Relaxed point defects in BaGeCuAgS4 (I-4)

Each is one defect in a periodic cell, named by the atoms that it adds and removes. Nearby atoms may have rearranged, and its site needn't be the most stable one. Unless it was free, the lattice is the bulk crystal's, which may come from another functional.

Ge in place of one Cu atom (Ag6Ba6Cu5Ge7S24, charge +1), relaxed in r2SCAN:
48
Lattice="-6.5859 0 8.3032 -6.5859 0 -8.3032 -3.2929 -9.8788 -4.1516" pbc="T T T"
S -8.785 -8.393 -9.651
Ge -9.973 -9.828 -8.342
Ba -6.641 -0.099 -8.305
S -11.29 -8.689 -6.978
S -8.445 -4.461 -7.01
Cu -6.639 -9.859 -6.261
Cu -13.151 -9.822 -6.176
Ag -9.882 -6.564 -6.164
Cu -6.566 -3.307 -6.203
S -7.802 -7.94 -5.485
S -11.974 -5.221 -5.455
S -7.761 -1.395 -5.474
S -5.427 -5.231 -5.341
Ba -9.864 -9.873 -4.143
Ge -13.096 -6.551 -4.092
Ge -6.669 -6.627 -4.112
Ba -9.892 -3.305 -4.128
S -5.228 -1.094 -2.933
S -5.496 -7.981 -2.759
S -11.779 -7.766 -2.794
S -7.955 -5.399 -2.789
Ge -3.299 -6.586 -2.718
S -14.28 -5.232 -2.717
Ag -6.603 -3.223 -2.258
Ag -13.032 -3.1 -2.123
Cu -9.897 -6.553 -2.015
S -4.406 -4.818 -1.373
S -2.188 -1.918 -1.363
S -8.754 -8.459 -1.271
S -8.71 -1.887 -1.268
S -11.002 -4.658 -1.243
Ge -3.23 -3.376 -0.064
Ge -9.886 -9.838 0.028
Ge -9.836 -3.29 0.04
Ba -13.093 -6.596 0.057
Ba -6.653 -6.595 0.057
S -4.724 -2.293 1.188
S -11.244 -2.137 1.344
S -11.271 -8.749 1.388
S -8.499 -4.456 1.378
Ag -9.845 -0.031 1.921
Ag -3.483 -0.238 1.984
Cu -6.614 -3.32 2.092
Ag -9.893 -6.602 2.38
S -7.676 -1.38 2.86
S -7.761 -7.937 2.991
Ba -9.837 -3.213 4.128
S -5.134 -1.073 5.453
